Relaxed structures from a DFT study of the aqueous cleavage of the Si-N bond of Si(OH)3-NHSiF3 (a cluster model of silicon nitride) by HF; 3 further explicit waters

They can include metastable forms and fragments. Learned potentials proposed many of the starting structures.

The reactants' complex (4 F, 11 H, 1 N, 6 O and 2 Si atoms, singlet), relaxed in B3LYP-D4 in a continuum of water:
24
pbc="F F F"
O -0.433 -0.554 -1.545
Si 0.43 0.575 -0.767
O 1.523 0.023 0.302
O -0.677 1.58 -0.063
N 1.405 1.422 -1.915
Si 3.048 1.713 -1.859
F 3.526 2.522 -0.572
F 3.957 0.404 -1.858
F 3.505 2.569 -3.12
F 0.697 -0.881 2.623
O -1.441 -2.74 -0.282
O -1.516 -1.557 2.171
O -2.83 0.629 1.414
H -0.823 -1.334 -1.077
H 1.246 -0.303 1.196
H -0.346 2.379 0.378
H 0.921 1.783 -2.742
H -0.337 -1.2 2.424
H -2.307 -3.032 -0.611
H -0.858 -3.512 -0.379
H -1.5 -2.068 1.322
H -2.047 -0.734 1.961
H -2.116 1.048 0.881
H -3.031 1.265 2.118

The products' complex (4 F, 11 H, 1 N, 6 O and 2 Si atoms, singlet), relaxed in B3LYP-D4 in a continuum of water:
24
pbc="F F F"
O 1.367 0.073 -2.234
Si -0.011 -0.708 -1.907
O 0.216 -2.292 -1.673
O -0.852 -0.092 -0.661
N 0.368 1.34 1.706
Si 0.317 -0.302 2.025
F 0.936 -0.528 3.48
F 1.221 -1.202 1.073
F -1.107 -1.022 2.07
F -0.891 -0.538 -3.256
O -1.431 2.502 -0.454
O 2.463 1.609 -0.347
O -1.297 -3.46 0.21
H 0.578 1.957 2.493
H -0.358 -2.755 -1.003
H -1.137 0.859 -0.691
H -0.283 1.787 1.054
H 3.307 1.271 -0.01
H -2.365 2.761 -0.401
H -1.041 3.084 -1.125
H -2.163 -3.757 -0.111
H 1.849 1.569 0.42
H -1.499 -2.768 0.862
H 1.809 0.613 -1.52

An intermediate (4 F, 11 H, 1 N, 6 O and 2 Si atoms, singlet), relaxed in B3LYP-D4 in a continuum of water:
24
pbc="F F F"
O 1.462 0.269 -1.498
Si 1.51 0.253 0.175
O 2.153 -1.06 0.968
O -0.109 -0.729 0.123
N 0.608 1.466 1.046
Si -0.999 1.414 1.49
F -2.079 1.375 0.315
F -1.347 2.759 2.287
F -1.434 0.247 2.49
F 2.947 1.155 0.248
O -0.376 -2.942 1.498
O -0.669 1.332 -2.922
O -1.561 -1.065 -1.999
H -1.191 -2.931 2.025
H 3.065 -0.932 1.266
H -0.178 -1.574 0.67
H 1.125 2.3 1.323
H 2.235 0.698 -1.897
H 0.338 -3.042 2.149
H -2.499 -1.098 -1.753
H 0.128 1.072 -2.405
H -1.43 -0.185 -2.433
H -0.653 -0.867 -0.726
H -1.047 2.084 -2.441

An intermediate (4 F, 11 H, 1 N, 6 O and 2 Si atoms, singlet), relaxed in B3LYP-D4 in a continuum of water:
24
pbc="F F F"
O 0.599 -0.41 -2.122
Si -0.401 -1.247 -1.044
O -0.71 -2.858 -1.373
O 0.967 -1.682 -0.017
N -1.132 -0.373 0.29
Si -2.533 0.52 0.18
F -2.812 1.222 1.595
F -2.534 1.735 -0.858
F -3.888 -0.271 -0.12
F -1.814 -0.759 -1.986
O 0.545 1.033 2.912
O 2.209 0.156 1.1
O 2.171 1.561 -1.062
H 0.119 -0.047 -2.882
H -1.457 -2.998 -1.973
H 2.256 0.83 0.335
H -0.658 -0.376 1.193
H 1.58 -2.322 -0.407
H -0.01 1.765 2.595
H 0.97 1.372 3.717
H 1.592 0.536 1.808
H 1.699 -0.671 0.658
H 1.653 2.38 -1.016
H 1.588 0.905 -1.524

An intermediate (4 F, 11 H, 1 N, 6 O and 2 Si atoms, singlet), relaxed in B3LYP-D4 in a continuum of water:
24
pbc="F F F"
O 2.226 0.127 -0.36
Si 1.366 0.841 0.878
O 0.508 -0.116 1.881
O 1 2.458 0.767
N -0.241 0.783 -0.603
Si -1.515 1.887 -0.278
F -1.259 3.31 -0.92
F -1.837 2.054 1.262
F -2.875 1.358 -0.914
F 2.667 1.022 1.907
O -1.822 -1.383 1.421
O 1.519 -2.368 -1.386
O -1.144 -1.95 -1.158
H 3.176 0.043 -0.178
H -0.372 -0.516 1.667
H 1.502 3.045 1.354
H 0.26 1.051 -1.459
H 1.805 -1.502 -1.015
H -1.756 -1.675 0.483
H -2.682 -0.943 1.501
H -0.201 -2.224 -1.3
H 1.866 -3.032 -0.771
H -1.604 -2.087 -1.999
H -0.585 -0.183 -0.779
